Relaxed structures from a DFT study of one Al atom on free-standing monolayer 1H-WS2 with a vacancy of one W and three of its S neighbours (cut from the upper face)

They can include metastable forms and reference structures, such as a clean host or a free molecule. Learned potentials proposed many of the starting structures, and made any amorphous part.

A slab (AlS51W26, net moment 1 μB), relaxed in r2SCAN+rVV10:
78
Lattice="14.2655 8.2362 0 -14.2655 8.2362 0 0 0 17" pbc="T T F"
S -3.219 12.781 6.434
S -3.144 1.836 6.457
S -1.589 4.617 6.467
S 1.625 4.597 6.499
S 4.748 4.601 6.538
S 7.89 4.589 6.504
S -3.169 7.354 6.53
S 0.013 7.364 6.521
S 3.18 7.37 6.536
S 6.335 7.366 6.534
S 9.473 7.358 6.457
S -11.101 10.031 6.523
S -7.935 10.085 6.54
S -4.762 10.072 6.527
S -1.564 10.111 6.512
S 1.594 10.125 6.534
S 0.098 12.923 6.498
S 3.2 12.891 6.541
S -1.51 15.576 6.518
S -7.922 4.617 6.581
S -4.75 4.591 6.554
S -9.541 7.341 6.56
S -6.343 7.333 6.554
S 4.774 10.118 6.554
S 7.945 10.116 6.55
S 0.063 1.521 7.018
W 11.115 8.18 7.936
W -1.676 13.764 7.908
W -1.542 2.801 7.966
W 9.502 5.521 8.03
W -4.693 2.742 8.09
W 1.621 2.816 8.05
W 4.745 2.771 8.101
W -9.52 5.539 8.138
W -6.322 5.513 8.129
W -3.147 5.518 8.092
W 0.011 5.504 8.062
W 3.172 5.537 8.102
W 6.337 5.525 8.087
W -11.101 8.273 8.134
W -7.925 8.263 8.11
W -4.75 8.257 8.104
W -1.579 8.278 8.082
W 1.591 8.285 8.092
W 4.761 8.279 8.108
W 7.942 8.266 8.089
W -6.341 11.008 8.087
W -3.162 11.007 8.068
W 3.178 11.035 8.102
W 6.361 11.015 8.129
W -0.006 11.062 8.071
W 1.646 13.791 8.126
S -13.086 7.575 9.078
S -2.968 1.719 9.566
S -1.541 4.546 9.615
S 1.562 4.601 9.649
S 7.938 4.617 9.63
S 0.003 7.341 9.632
S 9.585 7.334 9.601
S -4.744 10.104 9.648
S -1.569 10.12 9.64
S 1.563 10.131 9.645
S -3.18 12.894 9.594
S -0.089 13.002 9.595
S 3.101 1.877 9.671
S -7.914 4.61 9.694
S -4.704 4.571 9.664
S 4.758 4.609 9.659
S -3.148 7.347 9.657
S -9.544 7.399 9.69
S -6.331 7.352 9.681
S 3.167 7.367 9.666
S 6.358 7.353 9.658
S -7.925 10.106 9.659
S 4.759 10.106 9.677
S 7.983 10.086 9.664
S 3.135 12.857 9.693
Al -1.867 14.884 10.566

A slab (AlS51W26, net moment 1 μB), relaxed in r2SCAN+rVV10:
78
Lattice="14.2655 8.2362 0 -14.2655 8.2362 0 0 0 17" pbc="T T F"
Al -1.153 0.856 6.118
S -3.135 1.824 7.629
S 9.454 7.319 7.63
S -3.177 12.753 7.646
S -4.769 4.571 7.748
S -1.599 4.601 7.667
S 1.616 4.579 7.69
S 4.747 4.57 7.728
S -6.356 7.307 7.749
S -3.183 7.322 7.732
S 0.003 7.333 7.721
S 3.176 7.335 7.731
S 6.327 7.333 7.722
S -11.103 10.01 7.705
S -4.767 10.044 7.723
S -7.938 10.052 7.731
S -1.576 10.066 7.717
S 1.594 10.076 7.728
S 4.763 10.083 7.745
S 7.929 10.091 7.737
S -6.368 12.791 7.695
S 0.057 12.844 7.687
S 3.166 12.849 7.739
S -7.945 4.59 7.773
S -9.562 7.314 7.754
S -1.491 15.549 7.77
S 0.05 1.537 8.198
W 11.076 8.158 9.11
W -1.552 2.804 9.183
W 1.634 2.802 9.243
W -4.75 13.723 9.215
W -1.643 13.7 9.163
W -4.712 2.722 9.278
W 4.742 2.739 9.288
W -6.341 5.487 9.322
W -3.163 5.488 9.293
W 0.002 5.478 9.262
W 3.168 5.504 9.294
W 6.338 5.494 9.274
W -7.941 8.232 9.303
W -4.764 8.231 9.303
W -1.589 8.239 9.283
W 1.588 8.246 9.29
W 4.758 8.245 9.3
W 7.936 8.235 9.271
W -11.12 8.258 9.323
W -6.346 10.975 9.28
W -3.178 10.979 9.272
W 0 11.001 9.272
W 3.169 10.994 9.297
W 6.347 10.985 9.317
W 1.585 13.735 9.309
W 4.717 13.745 9.326
S 1.13 15.788 10.183
S 11.282 9.92 10.747
S -1.553 4.533 10.829
S 1.559 4.574 10.846
S 4.76 4.577 10.847
S 7.946 4.589 10.814
S -0.003 7.31 10.834
S 6.361 7.32 10.846
S 9.591 7.302 10.776
S -1.581 10.081 10.838
S 1.568 10.084 10.849
S -3.172 12.863 10.796
S -0.09 12.903 10.807
S 3.098 1.849 10.864
S -4.727 4.538 10.858
S -6.349 7.323 10.876
S -3.165 7.316 10.857
S 3.169 7.329 10.86
S -9.569 7.368 10.879
S -7.933 10.076 10.851
S -4.755 10.078 10.85
S 4.754 10.072 10.871
S 7.973 10.055 10.85
S 3.101 12.829 10.879
S 6.327 12.818 10.882

A slab (AlS51W26, net moment 1 μB), relaxed in r2SCAN+rVV10:
78
Lattice="14.2655 8.2362 0 -14.2655 8.2362 0 0 0 17" pbc="T T F"
S -1.6 15.509 6.826
S -3.185 1.844 6.911
S -1.597 4.582 6.949
S 9.484 7.332 6.915
S -3.151 12.771 6.919
S -4.768 4.573 7.031
S 1.633 4.582 6.969
S 4.762 4.574 7.007
S -9.575 7.302 7.033
S -6.361 7.31 7.035
S -3.178 7.313 7.013
S 0.013 7.323 7.003
S 3.188 7.335 7.021
S 6.34 7.34 7.01
S -11.082 9.997 6.994
S -4.755 10.047 7.001
S -7.929 10.055 7.005
S -1.569 10.056 6.994
S 1.606 10.071 7.015
S 4.758 10.095 7.042
S 7.927 10.092 7.023
S -6.347 12.802 6.979
S 0.064 12.81 6.957
S 3.157 12.868 7.028
S -7.945 4.59 7.06
S 0.076 1.678 7.202
Al 0.268 16.009 8.002
W -1.573 2.751 8.44
W 11.112 8.208 8.39
W -1.583 13.715 8.435
W 1.638 2.79 8.506
W 0.011 5.463 8.54
W -3.16 10.986 8.544
W -4.72 13.734 8.495
W -4.717 2.726 8.565
W -6.342 5.489 8.606
W -3.155 5.478 8.573
W 3.179 5.496 8.577
W 6.354 5.498 8.557
W -11.149 8.223 8.59
W -7.957 8.237 8.584
W -4.758 8.232 8.581
W -1.583 8.231 8.563
W 1.594 8.24 8.577
W 4.766 8.25 8.59
W 7.955 8.237 8.556
W -9.508 10.977 8.564
W -6.333 10.98 8.558
W 0.007 10.988 8.554
W 3.16 11.014 8.596
W 6.347 10.99 8.608
W 4.715 13.748 8.618
W 1.565 13.775 8.565
S 9.624 7.318 10.048
S -12.973 7.537 10.033
S 11.271 9.943 10.039
S 3.112 1.847 10.124
S -4.724 4.548 10.144
S -1.543 4.495 10.089
S 1.567 4.555 10.12
S 4.774 4.575 10.127
S -3.16 7.309 10.135
S 0 7.296 10.115
S 3.177 7.322 10.145
S 6.377 7.323 10.13
S -7.926 10.079 10.13
S -4.741 10.083 10.124
S -1.58 10.074 10.117
S 1.572 10.079 10.138
S 7.972 10.052 10.14
S -6.296 12.832 10.093
S -3.127 12.875 10.059
S -0.054 12.883 10.085
S -7.934 4.586 10.171
S -6.352 7.333 10.152
S -9.58 7.365 10.163
S 4.75 10.08 10.16
S 3.099 12.863 10.174

A slab (AlS51W26, net moment 1 μB), relaxed in r2SCAN+rVV10:
78
Lattice="14.2655 8.2362 0 -14.2655 8.2362 0 0 0 17" pbc="T T F"
S -1.729 15.45 6.736
S 0.026 1.99 6.766
S -3.216 1.856 6.986
S 3.212 1.857 7.004
S -1.614 4.614 7.02
S 1.62 4.638 7.02
S -9.453 7.326 7.048
S 9.456 7.325 7.017
S -3.207 12.751 7.019
S -0.003 12.766 7.005
S 3.191 12.763 7.05
S -7.914 4.569 7.126
S -4.763 4.58 7.111
S 4.768 4.57 7.119
S -6.318 7.32 7.136
S -3.17 7.33 7.131
S 0.004 7.349 7.108
S 3.18 7.331 7.134
S 6.33 7.317 7.131
S 4.766 10.05 7.136
S -7.916 10.068 7.131
S -4.758 10.053 7.133
S -1.573 10.058 7.118
S 1.587 10.059 7.131
S 7.916 10.071 7.111
S -6.365 12.794 7.107
S -12.845 7.419 7.46
Al 13.78 8.484 8.12
W -1.545 2.738 8.477
W 1.551 2.767 8.457
W 11.118 8.2 8.472
W -11.012 8.256 8.546
W 1.607 13.65 8.549
W -1.623 13.755 8.453
W -4.735 2.733 8.643
W -0.002 5.469 8.611
W 9.526 5.503 8.609
W 4.728 2.734 8.662
W -9.533 5.504 8.65
W -6.329 5.489 8.691
W -3.157 5.473 8.665
W 3.164 5.478 8.67
W 6.342 5.486 8.688
W -7.918 8.226 8.688
W -4.745 8.234 8.707
W -1.579 8.237 8.688
W 1.586 8.234 8.692
W 4.761 8.229 8.707
W 7.945 8.233 8.664
W -6.337 10.981 8.692
W -3.161 10.994 8.668
W -0.005 11.012 8.661
W 3.181 10.982 8.689
W 6.347 10.974 8.691
S 2.966 1.76 10.138
S 1.533 4.475 10.149
S 11.246 9.975 10.097
S -3.108 12.911 10.146
S -0.044 13.025 10.136
S -4.725 4.542 10.235
S -1.531 4.458 10.154
S -7.945 4.587 10.232
S 4.737 4.55 10.24
S 7.964 4.598 10.226
S -9.566 7.331 10.212
S 0 7.276 10.227
S 9.637 7.331 10.152
S -7.952 10.065 10.243
S -1.572 10.096 10.239
S 1.571 10.092 10.243
S 7.969 10.057 10.234
S 3.133 12.858 10.212
S -6.338 7.316 10.264
S -3.148 7.293 10.252
S 3.162 7.295 10.256
S 6.374 7.316 10.252
S -4.736 10.087 10.256
S 4.759 10.069 10.264

A slab (AlS51W26, net moment 1 μB), relaxed in r2SCAN+rVV10:
78
Lattice="14.2655 8.2362 0 -14.2655 8.2362 0 0 0 17" pbc="T T F"
S -1.758 15.435 6.715
S 0.035 1.962 6.833
S -1.61 4.601 7.046
S 1.624 4.633 7.045
S 9.447 7.319 7.034
S -11.043 10.094 7.025
S 11.05 10.087 7.006
S -3.205 12.747 7.038
S -0.005 12.765 7.027
S -4.76 4.575 7.133
S 4.77 4.568 7.142
S -9.449 7.324 7.069
S 0.006 7.34 7.133
S -1.572 10.053 7.139
S 7.916 10.069 7.131
S -6.366 12.789 7.125
S 3.186 12.765 7.074
S 6.352 12.803 7.147
S -6.315 7.316 7.157
S -3.167 7.323 7.153
S 3.181 7.33 7.156
S 6.328 7.315 7.151
S -4.755 10.048 7.154
S -7.912 10.065 7.152
S 1.587 10.057 7.153
S 4.764 10.05 7.158
S -12.833 7.42 7.472
Al 13.751 8.407 8.122
W -1.55 2.726 8.505
W 1.573 2.767 8.489
W 11.113 8.189 8.485
W -1.622 13.76 8.471
W 0.002 5.46 8.638
W 9.524 5.498 8.626
W -11.007 8.26 8.566
W 1.599 13.655 8.573
W -9.532 5.503 8.672
W -6.328 5.485 8.713
W -3.154 5.467 8.688
W 3.167 5.478 8.694
W 6.344 5.484 8.709
W -7.913 8.223 8.709
W -4.742 8.23 8.728
W -1.577 8.232 8.71
W 1.587 8.231 8.715
W 4.761 8.229 8.728
W 7.942 8.23 8.683
W -9.531 10.968 8.685
W -6.334 10.978 8.712
W -3.159 10.989 8.688
W -0.006 11.009 8.683
W 3.18 10.982 8.711
W 6.347 10.972 8.712
W 9.531 10.963 8.664
S 11.243 9.962 10.118
S 2.979 1.759 10.166
S -1.532 4.451 10.178
S 1.542 4.478 10.177
S -9.563 7.33 10.231
S 0.001 7.272 10.249
S 9.635 7.325 10.17
S -6.299 12.831 10.246
S -3.106 12.912 10.162
S 3.13 12.859 10.232
S -0.047 13.018 10.156
S -4.724 4.536 10.256
S 4.742 4.55 10.262
S -7.944 4.585 10.253
S -6.335 7.313 10.285
S -3.146 7.289 10.274
S 3.164 7.296 10.279
S 6.374 7.315 10.274
S -7.946 10.062 10.265
S -4.733 10.084 10.276
S -1.572 10.092 10.261
S 1.571 10.09 10.264
S 4.759 10.069 10.285
S 7.968 10.053 10.255

A slab (AlS51W26, net moment 1 μB), relaxed in r2SCAN+rVV10:
78
Lattice="14.2655 8.2362 0 -14.2655 8.2362 0 0 0 17" pbc="T T F"
S -3.175 1.832 6.923
S 0.092 1.791 6.875
S -1.592 4.564 6.922
S 1.615 4.587 6.931
S 9.516 7.332 6.922
S -3.166 12.779 6.931
S -1.509 15.496 6.87
S -7.942 4.585 7.021
S -4.765 4.57 6.998
S 4.758 4.571 6.983
S -9.551 7.309 6.983
S -6.348 7.313 7.003
S -3.176 7.31 6.99
S 0.003 7.328 6.974
S 3.181 7.325 6.992
S 6.346 7.331 6.99
S -11.091 10.013 6.954
S -7.926 10.063 6.986
S -4.753 10.054 6.992
S -1.58 10.066 6.983
S 1.587 10.069 6.986
S 4.757 10.077 7.003
S 7.924 10.077 6.998
S -6.346 12.805 6.973
S 0.048 12.835 6.954
S 3.159 12.853 6.983
W -1.535 2.725 8.436
W 1.573 2.778 8.45
W 11.137 8.202 8.436
W -1.621 13.722 8.45
W -4.734 2.732 8.543
W 4.746 2.742 8.539
W -3.155 5.465 8.542
W 0.001 5.463 8.504
W 3.166 5.482 8.545
W 6.344 5.493 8.542
W 9.533 5.503 8.504
W -7.945 8.234 8.549
W -1.585 8.23 8.543
W 1.588 8.235 8.548
W 7.954 8.235 8.541
Al 13.831 8.481 8.458
W -6.338 10.979 8.547
W -3.165 10.989 8.545
W -0.002 10.992 8.539
W 3.161 10.999 8.549
W -9.548 5.512 8.567
W -6.341 5.489 8.571
W -11.1 8.242 8.551
W -4.755 8.229 8.56
W 4.761 8.239 8.56
W 6.341 10.983 8.572
W 1.577 13.728 8.552
S -13.031 7.524 9.695
S -3.048 1.759 10.04
S 3.069 1.857 10.076
S -1.534 4.484 10.064
S 1.541 4.533 10.077
S -7.943 4.585 10.13
S -4.732 4.554 10.116
S 4.757 4.567 10.107
S 7.95 4.592 10.089
S -6.351 7.326 10.124
S -3.157 7.297 10.11
S -0.002 7.291 10.089
S 3.167 7.31 10.114
S 6.366 7.321 10.11
S 9.614 7.322 10.064
S -9.568 7.367 10.123
S -7.939 10.073 10.107
S -4.748 10.073 10.114
S -1.577 10.069 10.107
S 1.572 10.074 10.107
S 4.745 10.073 10.124
S 7.955 10.056 10.116
S 3.101 12.838 10.124
S -3.156 12.871 10.077
S -0.075 12.887 10.075

A slab (AlS51W26, net moment 1 μB), relaxed in r2SCAN+rVV10:
78
Lattice="14.2655 8.2362 0 -14.2655 8.2362 0 0 0 17" pbc="T T F"
Al -13.405 7.75 6.759
S -3.205 1.851 6.982
S -1.608 4.574 7.024
S 1.627 4.585 7.039
S 9.502 7.342 7.026
S -3.155 12.772 7.042
S -7.949 4.589 7.124
S -4.777 4.578 7.102
S 4.754 4.57 7.089
S 7.92 4.572 7.077
S -9.564 7.308 7.107
S -6.361 7.315 7.108
S -3.184 7.32 7.09
S 0 7.329 7.076
S 3.178 7.335 7.093
S 6.335 7.334 7.09
S -11.099 9.993 7.064
S -7.936 10.062 7.09
S -4.763 10.053 7.093
S -1.581 10.071 7.091
S 1.583 10.078 7.091
S 4.75 10.088 7.109
S 7.912 10.084 7.103
S 0.062 12.851 7.065
S 3.152 12.864 7.109
S 0.082 1.648 7.321
S -1.372 15.582 7.349
W -1.603 2.731 8.517
W 11.099 8.262 8.519
W -4.736 2.734 8.64
W 4.738 2.735 8.646
W 1.614 2.789 8.573
W -3.165 5.481 8.644
W 0.003 5.465 8.606
W 6.34 5.497 8.644
W -1.591 8.233 8.644
W 1.584 8.241 8.648
W 7.937 8.236 8.645
W -6.345 10.979 8.648
W 0.001 11.001 8.647
W -4.73 13.738 8.609
W -1.605 13.674 8.58
W -9.547 5.512 8.681
W -6.351 5.491 8.677
W 3.168 5.497 8.651
W -11.157 8.217 8.674
W -7.954 8.239 8.658
W -4.765 8.23 8.664
W 4.755 8.247 8.664
W -3.178 10.98 8.653
W 3.153 11.004 8.66
W 6.334 10.991 8.677
W 1.568 13.789 8.676
S -12.975 7.495 9.987
S -3.026 1.749 10.142
S 3.075 1.84 10.205
S -1.548 4.492 10.152
S -7.943 4.586 10.241
S -4.737 4.557 10.217
S 1.551 4.555 10.19
S 4.755 4.571 10.207
S 7.947 4.595 10.187
S -6.359 7.328 10.23
S -3.164 7.305 10.214
S -0.006 7.292 10.187
S 3.164 7.323 10.219
S 6.357 7.324 10.215
S 9.602 7.333 10.154
S -9.574 7.364 10.231
S -7.945 10.076 10.213
S -4.762 10.07 10.22
S -1.581 10.068 10.208
S 1.567 10.077 10.214
S 4.74 10.079 10.231
S 7.951 10.06 10.217
S -3.171 12.849 10.193
S 3.101 12.846 10.232
S -0.052 12.886 10.21
